Relaxed structures from a DFT study of the Si vacancy at the Si core of the Lomer edge dislocation in SiC (F-43m)

They can include metastable forms and reference structures, such as a clean host or a free molecule. Learned potentials proposed many of the starting structures, and made any amorphous part.

The defect in the dipole's cell (C280Si279), relaxed in r2SCAN:
559
Lattice="15.3561 -15.482 -1.5404 15.3562 15.482 1.5401 0 0 12.3218" pbc="T T T"
Si 15.311 -13.825 -0.001
C 13.912 -12.66 0
C 16.966 -12.727 -0.003
Si 15.745 -9.394 -0.001
Si 18.825 -9.441 -0.002
Si 12.739 -9.323 0.002
Si 9.731 -9.209 0.001
C 20.429 -8.352 -0.001
C 14.276 -8.262 0.003
C 17.312 -8.302 -0.002
C 8.19 -8.196 0.001
C 11.273 -8.209 0.002
Si 6.651 -5.163 0
Si 9.728 -5.162 0.001
Si 12.735 -5.069 0.003
Si 15.732 -4.983 0.001
Si 18.82 -4.944 -0.001
Si 21.964 -4.878 -0.001
Si 25.119 -4.881 0
C 8.19 -4.177 0.001
C 5.18 -4.06 0
C 11.197 -4.057 0.002
C 14.164 -3.902 0.001
C 17.215 -3.854 0
C 20.339 -3.787 -0.001
C 26.746 -3.794 0
C 23.542 -3.694 0
Si 7.037 -1.039 0
Si 9.337 -1.039 0.001
Si 4.176 -0.679 -0.001
Si 12.197 -0.675 0.001
Si 1.123 -0.588 0
Si 15.249 -0.578 0.001
Si 18.355 -0.51 0
Si 28.728 -0.522 0.001
Si 21.55 -0.361 0
Si 25.532 -0.369 0.002
C 15.064 -14.914 1.537
Si 14.071 -11.573 1.541
Si 17.12 -11.633 1.539
C 18.757 -10.56 1.54
C 15.663 -10.492 1.53
C 12.679 -10.378 1.543
Si 8.191 -7.184 1.541
Si 11.276 -7.189 1.543
Si 14.288 -7.193 1.541
Si 17.324 -7.188 1.537
Si 20.433 -7.202 1.539
Si 23.541 -7.207 1.54
C 6.643 -6.177 1.541
C 9.738 -6.178 1.542
C 12.779 -6.116 1.541
C 15.788 -6.077 1.539
C 18.867 -6.07 1.538
C 21.987 -6.035 1.54
Si 8.189 -3.175 1.541
Si 5.252 -3.018 1.54
Si 11.125 -3.015 1.542
Si 14.04 -2.817 1.541
Si 17.097 -2.751 1.539
Si 20.258 -2.66 1.538
Si 26.829 -2.67 1.54
Si 23.543 -2.538 1.54
C 6.773 -2.049 1.541
C 9.604 -2.048 1.542
C 3.93 -1.761 1.539
C 12.445 -1.756 1.541
C 15.464 -1.665 1.54
C 18.56 -1.606 1.539
C 28.526 -1.618 1.54
C 21.773 -1.477 1.539
C 25.311 -1.486 1.54
Si 6.232 1.435 1.54
Si 10.139 1.436 1.541
Si 3.045 1.596 1.538
Si 13.327 1.6 1.541
Si 16.417 1.665 1.541
Si 27.644 1.75 1.541
Si 19.438 1.761 1.541
Si 22.254 2.087 1.541
Si 24.831 2.083 1.541
C 8.185 2.41 1.54
C 4.777 2.655 1.539
C 11.594 2.656 1.541
C 14.762 2.759 1.541
C 17.815 2.832 1.541
C 26.386 3.044 1.541
C 20.701 3.05 1.541
C 23.544 3.322 1.541
Si 6.619 5.946 1.539
Si 9.751 5.946 1.54
Si 12.902 6.04 1.54
Si 15.984 6.086 1.54
Si 18.994 6.163 1.54
Si 22.004 6.275 1.541
C 8.185 7.111 1.54
C 11.297 7.128 1.54
C 14.417 7.177 1.54
C 17.455 7.218 1.54
C 20.462 7.275 1.541
Si 18.998 10.409 1.54
Si 12.91 10.531 1.54
Si 16 10.491 1.54
C 14.516 11.619 1.54
C 17.568 11.573 1.54
Si 15.309 -13.829 3.078
C 13.896 -12.68 3.068
C 16.969 -12.737 3.072
Si 15.746 -9.386 3.077
Si 18.823 -9.44 3.08
Si 12.743 -9.325 3.085
Si 9.733 -9.209 3.082
C 20.429 -8.351 3.08
C 14.278 -8.262 3.079
C 17.312 -8.299 3.077
C 8.191 -8.196 3.082
C 11.276 -8.211 3.083
Si 6.652 -5.163 3.081
Si 9.731 -5.164 3.083
Si 12.74 -5.071 3.081
Si 15.734 -4.979 3.076
Si 18.827 -4.934 3.072
Si 21.967 -4.877 3.079
Si 25.12 -4.881 3.08
C 8.191 -4.179 3.082
C 5.181 -4.06 3.08
C 11.2 -4.059 3.083
C 14.165 -3.901 3.08
C 17.217 -3.852 3.077
C 20.344 -3.781 3.076
C 26.747 -3.794 3.08
C 23.543 -3.693 3.08
Si 7.038 -1.039 3.081
Si 9.338 -1.04 3.082
Si 4.178 -0.68 3.079
Si 12.198 -0.675 3.082
Si 1.124 -0.588 3.079
Si 15.25 -0.58 3.081
Si 18.355 -0.512 3.08
Si 28.729 -0.522 3.079
Si 21.55 -0.363 3.08
Si 25.533 -0.369 3.079
C 5.896 0.376 3.08
C 10.477 0.378 3.081
C 2.798 0.51 3.077
C 13.575 0.517 3.081
C 16.664 0.579 3.081
C 19.761 0.676 3.081
C 27.316 0.66 3.077
C 22.723 1.07 3.081
C 24.359 1.065 3.081
Si 8.185 3.578 3.08
Si 4.904 3.762 3.08
Si 11.466 3.762 3.081
Si 14.608 3.852 3.081
Si 17.658 3.92 3.081
Si 20.609 4.102 3.081
Si 26.479 4.096 3.082
Si 23.545 4.287 3.081
C 6.594 4.784 3.08
C 9.777 4.783 3.08
C 12.97 4.922 3.081
C 16.067 4.994 3.081
C 19.054 5.109 3.081
C 22.015 5.27 3.081
C 25.076 5.267 3.082
Si 11.295 8.278 3.08
Si 14.406 8.288 3.081
Si 17.445 8.286 3.08
Si 20.461 8.295 3.081
C 9.741 9.445 3.08
C 12.863 9.405 3.081
C 15.944 9.398 3.08
C 18.955 9.363 3.08
Si 14.634 12.719 3.08
Si 17.691 12.657 3.08
C 16.267 13.807 3.08
C 15.635 -10.629 4.443
C 15.065 -14.912 4.62
Si 14.05 -11.596 4.613
Si 17.133 -11.638 4.631
C 18.755 -10.56 4.62
C 12.676 -10.387 4.621
Si 8.194 -7.185 4.622
Si 11.285 -7.193 4.625
Si 14.316 -7.201 4.616
Si 17.332 -7.164 4.597
Si 20.436 -7.198 4.618
Si 23.543 -7.207 4.62
C 6.645 -6.178 4.621
C 9.743 -6.181 4.623
C 12.788 -6.119 4.622
C 15.796 -6.068 4.614
C 18.882 -6.05 4.607
C 21.99 -6.033 4.619
Si 8.191 -3.176 4.622
Si 5.253 -3.018 4.621
Si 11.127 -3.017 4.623
Si 14.042 -2.819 4.622
Si 17.098 -2.754 4.62
Si 20.259 -2.662 4.619
Si 26.83 -2.669 4.62
Si 23.544 -2.537 4.62
C 6.774 -2.05 4.621
C 9.606 -2.049 4.622
C 3.931 -1.761 4.62
C 12.446 -1.757 4.622
C 15.465 -1.667 4.621
C 18.56 -1.608 4.62
C 28.527 -1.616 4.62
C 21.773 -1.477 4.62
C 25.313 -1.484 4.62
Si 6.233 1.435 4.62
Si 10.14 1.436 4.621
Si 3.05 1.591 4.619
Si 13.327 1.6 4.621
Si 16.417 1.664 4.621
Si 27.637 1.743 4.615
Si 19.438 1.76 4.621
Si 22.253 2.086 4.621
Si 24.829 2.082 4.621
C 8.187 2.409 4.62
C 4.778 2.655 4.62
C 11.594 2.656 4.621
C 14.762 2.759 4.621
C 17.815 2.832 4.621
C 20.7 3.05 4.621
C 26.383 3.041 4.621
C 23.542 3.321 4.621
Si 6.619 5.947 4.62
Si 9.751 5.946 4.62
Si 12.903 6.04 4.621
Si 15.984 6.086 4.621
Si 18.995 6.164 4.621
Si 22.005 6.275 4.621
C 8.185 7.111 4.62
C 11.298 7.129 4.621
C 14.417 7.177 4.621
C 17.455 7.218 4.621
C 20.463 7.275 4.621
Si 18.999 10.409 4.621
Si 12.91 10.532 4.621
Si 16 10.491 4.621
C 14.516 11.619 4.621
C 17.568 11.573 4.62
Si 15.308 -13.827 6.16
C 13.902 -12.671 6.161
C 16.969 -12.732 6.158
Si 12.764 -9.352 6.167
Si 18.823 -9.448 6.156
Si 9.736 -9.212 6.162
C 20.44 -8.348 6.159
C 8.194 -8.197 6.162
C 11.287 -8.217 6.164
C 14.19 -8.185 6.175
C 17.499 -8.143 6.155
Si 6.653 -5.163 6.161
Si 9.732 -5.164 6.162
Si 12.742 -5.075 6.164
Si 15.735 -4.984 6.162
Si 18.825 -4.94 6.16
Si 21.967 -4.877 6.16
Si 25.121 -4.88 6.161
C 8.192 -4.179 6.162
C 5.181 -4.06 6.161
C 11.202 -4.06 6.162
C 14.167 -3.904 6.162
C 17.218 -3.855 6.161
C 20.343 -3.784 6.16
C 26.747 -3.793 6.161
C 23.544 -3.693 6.161
Si 7.039 -1.04 6.161
Si 9.338 -1.04 6.161
Si 4.178 -0.681 6.16
Si 12.198 -0.676 6.162
Si 1.124 -0.587 6.16
Si 15.25 -0.58 6.161
Si 18.355 -0.512 6.161
Si 28.729 -0.521 6.16
Si 21.55 -0.363 6.161
Si 25.533 -0.369 6.161
C 5.896 0.376 6.16
C 10.477 0.378 6.161
C 2.799 0.51 6.16
C 13.576 0.517 6.161
C 16.664 0.579 6.161
C 19.761 0.675 6.161
C 27.318 0.662 6.16
C 22.722 1.069 6.161
C 24.358 1.065 6.161
Si 8.186 3.577 6.16
Si 4.906 3.761 6.16
Si 11.467 3.762 6.161
Si 14.608 3.852 6.161
Si 17.658 3.919 6.161
Si 20.609 4.101 6.161
Si 26.475 4.092 6.162
Si 23.544 4.286 6.162
C 6.594 4.784 6.16
C 9.777 4.783 6.161
C 12.97 4.922 6.161
C 16.067 4.994 6.161
C 19.054 5.109 6.161
C 22.014 5.27 6.162
C 25.075 5.266 6.162
Si 11.296 8.278 6.161
Si 14.407 8.288 6.161
Si 17.446 8.286 6.161
Si 20.462 8.295 6.161
C 9.743 9.446 6.161
C 12.864 9.406 6.161
C 15.944 9.398 6.161
C 18.956 9.363 6.161
Si 14.635 12.72 6.161
Si 17.691 12.658 6.16
C 16.267 13.808 6.16
C 15.064 -14.912 7.701
Si 14.042 -11.597 7.71
Si 17.126 -11.63 7.677
C 18.751 -10.558 7.695
C 12.669 -10.389 7.708
Si 8.193 -7.185 7.702
Si 11.284 -7.192 7.701
Si 14.308 -7.194 7.719
Si 17.327 -7.166 7.718
Si 20.435 -7.199 7.701
Si 23.543 -7.207 7.701
C 6.645 -6.178 7.702
C 9.742 -6.18 7.702
C 12.783 -6.114 7.708
C 15.793 -6.067 7.711
C 18.88 -6.052 7.711
C 21.989 -6.033 7.701
Si 8.19 -3.176 7.702
Si 5.253 -3.018 7.701
Si 11.127 -3.017 7.702
Si 14.042 -2.819 7.702
Si 17.097 -2.754 7.702
Si 20.258 -2.662 7.702
Si 26.83 -2.669 7.701
Si 23.544 -2.538 7.701
C 6.774 -2.049 7.701
C 9.605 -2.049 7.702
C 3.931 -1.761 7.701
C 12.446 -1.757 7.702
C 15.465 -1.667 7.702
C 18.56 -1.608 7.702
C 28.527 -1.616 7.701
C 21.772 -1.478 7.701
C 25.313 -1.484 7.701
Si 6.234 1.434 7.701
Si 10.14 1.436 7.701
Si 3.048 1.592 7.7
Si 13.327 1.599 7.702
Si 16.417 1.664 7.701
Si 27.639 1.745 7.701
Si 19.438 1.76 7.701
Si 22.252 2.086 7.701
Si 24.828 2.081 7.702
C 8.186 2.409 7.701
C 4.777 2.654 7.7
C 11.594 2.656 7.701
C 14.762 2.759 7.701
C 17.815 2.832 7.701
C 20.7 3.05 7.701
C 26.381 3.04 7.702
C 23.542 3.321 7.702
Si 6.624 5.946 7.7
Si 9.753 5.946 7.701
Si 12.903 6.04 7.701
Si 15.984 6.086 7.701
Si 18.995 6.164 7.701
Si 22.006 6.275 7.702
C 8.188 7.111 7.701
C 11.299 7.129 7.701
C 14.418 7.177 7.701
C 17.456 7.218 7.701
C 20.464 7.275 7.701
Si 18.999 10.409 7.701
Si 12.91 10.532 7.701
Si 16.001 10.491 7.701
C 14.517 11.619 7.701
C 17.569 11.573 7.701
C 15.619 -10.617 7.867
Si 15.306 -13.828 9.242
C 16.962 -12.73 9.24
Si 15.738 -9.383 9.243
Si 18.82 -9.439 9.237
Si 12.739 -9.324 9.242
Si 9.731 -9.209 9.242
C 20.427 -8.352 9.239
C 17.308 -8.3 9.239
C 8.19 -8.196 9.242
C 11.274 -8.21 9.243
Si 6.652 -5.163 9.242
Si 9.73 -5.163 9.242
Si 12.737 -5.068 9.247
Si 15.733 -4.978 9.248
Si 18.825 -4.935 9.248
Si 21.966 -4.877 9.241
Si 25.12 -4.88 9.241
C 8.191 -4.178 9.242
C 5.181 -4.06 9.241
C 11.198 -4.057 9.243
C 14.165 -3.9 9.245
C 17.217 -3.851 9.245
C 20.343 -3.782 9.245
C 26.747 -3.793 9.241
C 23.543 -3.693 9.241
Si 7.038 -1.039 9.241
Si 9.338 -1.04 9.242
Si 4.177 -0.68 9.241
Si 12.197 -0.675 9.242
Si 1.123 -0.587 9.241
Si 15.25 -0.58 9.242
Si 18.355 -0.512 9.242
Si 28.728 -0.521 9.241
Si 21.549 -0.363 9.242
Si 25.533 -0.369 9.242
C 5.896 0.376 9.241
C 10.476 0.378 9.242
C 2.797 0.511 9.24
C 13.575 0.517 9.242
C 16.664 0.579 9.242
C 19.76 0.676 9.242
C 27.317 0.662 9.243
C 22.722 1.069 9.242
C 24.358 1.065 9.242
Si 8.185 3.577 9.241
Si 4.903 3.762 9.238
Si 11.466 3.762 9.242
Si 14.607 3.852 9.242
Si 17.657 3.92 9.241
Si 20.608 4.102 9.242
Si 26.471 4.091 9.244
Si 23.542 4.286 9.242
C 6.592 4.784 9.24
C 9.776 4.783 9.241
C 12.97 4.922 9.242
C 16.066 4.994 9.241
C 19.054 5.109 9.241
C 22.014 5.27 9.242
C 25.073 5.266 9.243
Si 11.296 8.278 9.241
Si 14.406 8.289 9.241
Si 17.445 8.286 9.241
Si 20.462 8.295 9.242
C 9.742 9.446 9.241
C 12.864 9.406 9.241
C 15.944 9.399 9.241
C 18.956 9.363 9.241
Si 14.635 12.72 9.241
Si 17.691 12.658 9.241
C 16.267 13.808 9.241
C 13.893 -12.681 9.255
C 14.273 -8.259 9.252
C 15.064 -14.914 10.783
Si 14.069 -11.573 10.782
Si 17.118 -11.631 10.778
C 18.755 -10.559 10.778
C 15.66 -10.491 10.789
C 12.677 -10.378 10.783
Si 8.19 -7.184 10.782
Si 11.275 -7.188 10.783
Si 14.286 -7.191 10.788
Si 17.323 -7.188 10.782
Si 20.432 -7.202 10.78
Si 23.541 -7.207 10.781
C 6.643 -6.177 10.782
C 9.737 -6.177 10.783
C 12.777 -6.115 10.785
C 15.787 -6.077 10.784
C 18.866 -6.07 10.781
C 21.986 -6.035 10.781
Si 8.189 -3.175 10.782
Si 5.252 -3.018 10.782
Si 11.125 -3.015 10.783
Si 14.04 -2.816 10.784
Si 17.096 -2.751 10.783
Si 20.258 -2.66 10.783
Si 26.829 -2.669 10.782
Si 23.543 -2.537 10.782
C 6.773 -2.049 10.782
C 9.604 -2.048 10.782
C 3.93 -1.761 10.781
C 12.444 -1.755 10.783
C 15.464 -1.665 10.783
C 18.56 -1.606 10.783
C 28.526 -1.617 10.782
C 21.772 -1.477 10.783
C 25.313 -1.484 10.782
Si 6.232 1.435 10.781
Si 10.139 1.436 10.782
Si 3.046 1.595 10.778
Si 13.326 1.6 10.782
Si 16.417 1.665 10.782
Si 27.634 1.742 10.788
Si 19.438 1.761 10.782
Si 22.252 2.087 10.782
Si 24.827 2.081 10.783
C 8.185 2.41 10.781
C 4.776 2.656 10.779
C 11.593 2.656 10.782
C 14.761 2.759 10.782
C 17.814 2.832 10.782
C 26.38 3.04 10.784
C 20.699 3.05 10.782
C 23.542 3.321 10.782
Si 6.618 5.947 10.78
Si 9.75 5.946 10.781
Si 12.902 6.04 10.782
Si 15.984 6.086 10.782
Si 18.995 6.164 10.782
Si 22.004 6.275 10.782
C 8.184 7.111 10.781
C 11.297 7.128 10.781
C 14.417 7.177 10.782
C 17.455 7.218 10.782
C 20.462 7.275 10.782
Si 18.998 10.409 10.782
Si 12.91 10.532 10.782
Si 16 10.491 10.781
C 14.516 11.619 10.781
C 17.568 11.573 10.781
C 5.895 0.376 12.321
C 10.476 0.378 12.322
C 2.796 0.513 12.32
C 13.575 0.518 12.322
C 16.664 0.58 12.322
C 19.761 0.677 12.322
C 27.316 0.66 12.326
C 22.723 1.07 12.323
C 24.359 1.065 12.323
Si 8.185 3.578 12.321
Si 4.903 3.762 12.32
Si 11.466 3.762 12.322
Si 14.607 3.852 12.322
Si 17.657 3.92 12.322
Si 20.609 4.102 12.322
Si 26.478 4.095 12.322
Si 23.544 4.287 12.322
C 6.593 4.784 12.321
C 9.776 4.783 12.322
C 12.97 4.922 12.322
C 16.066 4.994 12.322
C 19.054 5.109 12.322
C 22.014 5.27 12.322
C 25.075 5.267 12.323
Si 11.295 8.277 12.322
Si 14.406 8.288 12.322
Si 17.445 8.286 12.322
Si 20.461 8.295 12.322
C 9.741 9.445 12.322
C 12.863 9.405 12.322
C 15.944 9.398 12.322
C 18.955 9.363 12.322
Si 14.634 12.72 12.322
Si 17.691 12.658 12.321
C 16.266 13.808 12.321
